Relaxed structures from a DFT study of a free-standing 1.04 nm thick (100) film of RuAl (Pm-3m); 7 atomic layers, both faces Al-terminated, with 5.6 N atoms/nm² adsorbed in an ordered layer on the top face

They can include metastable forms, forms that only their symmetry keeps from distorting, and reference structures, such as a clean host or a free molecule. Many lattices were held, and may come from another functional.

A film (8 Al, 1 N and 6 Ru atoms), relaxed in PBEsol:
15
Lattice="2.983 2.983 0 -2.983 2.983 0 0 0 23.9" pbc="T T F"
Al -1.493 4.383 7.761
Al 1.49 4.379 7.761
Ru -0.003 2.89 8.999
Ru -0.001 5.873 8.998
Al -1.495 4.373 10.554
Al 1.488 4.389 10.554
Ru 0.008 2.889 12.031
Ru -0.017 5.872 12.031
Al -1.496 4.336 13.451
Al 1.487 4.425 13.451
Ru 0.081 2.888 15.041
Ru -0.088 5.871 15.04
Al -1.496 1.585 16.321
Al -1.495 4.191 16.32
N 1.493 2.888 16.902

A film (8 Al, 1 N and 6 Ru atoms), relaxed in PBEsol:
15
Lattice="2.983 2.983 0 -2.983 2.983 0 0 0 23.9" pbc="T T F"
Al -1.495 1.53 7.63
Al 1.488 1.53 7.63
Ru -0.003 0.039 8.842
Ru -0.003 3.022 8.888
Al -1.495 1.53 10.426
Al 1.488 1.53 10.426
Ru -0.003 0.039 11.899
Ru -0.003 3.022 11.91
Al -1.495 1.53 13.391
Al 1.488 1.53 13.391
Ru -0.003 0.039 14.83
Ru -0.003 3.022 14.969
Al -1.495 1.53 16.451
Al 1.488 1.53 16.451
N -0.003 0.039 16.987

A film (8 Al, 1 N and 6 Ru atoms), relaxed in r2SCAN:
15
Lattice="2.983 2.983 0 -2.983 2.983 0 0 0 23.9" pbc="T T F"
Al -1.495 1.53 7.623
Al 1.488 1.53 7.623
Ru -0.003 0.039 8.822
Ru -0.003 3.022 8.867
Al -1.495 1.53 10.417
Al 1.488 1.53 10.417
Ru -0.003 0.039 11.888
Ru -0.003 3.022 11.907
Al -1.495 1.53 13.391
Al 1.488 1.53 13.391
Ru -0.003 0.039 14.842
Ru -0.003 3.022 14.985
Al -1.495 1.53 16.468
Al 1.488 1.53 16.468
N -0.003 0.039 17.014

A film (8 Al, 1 N and 6 Ru atoms), relaxed in r2SCAN:
15
Lattice="2.983 2.983 0 -2.983 2.983 0 0 0 23.9" pbc="T T F"
Al -1.44 1.495 7.748
Al -1.445 4.478 7.748
Ru -2.934 2.986 8.971
Ru 0.049 2.988 8.971
Al -1.445 1.495 10.533
Al -1.439 4.478 10.533
Ru -2.934 2.991 12.017
Ru 0.049 2.982 12.017
Al -1.479 1.495 13.448
Al -1.405 4.478 13.448
Ru 0.049 0.076 15.04
Ru 0.049 2.915 15.04
Al -1.271 4.478 16.309
Al 1.369 4.478 16.309
N 0.049 1.495 16.933
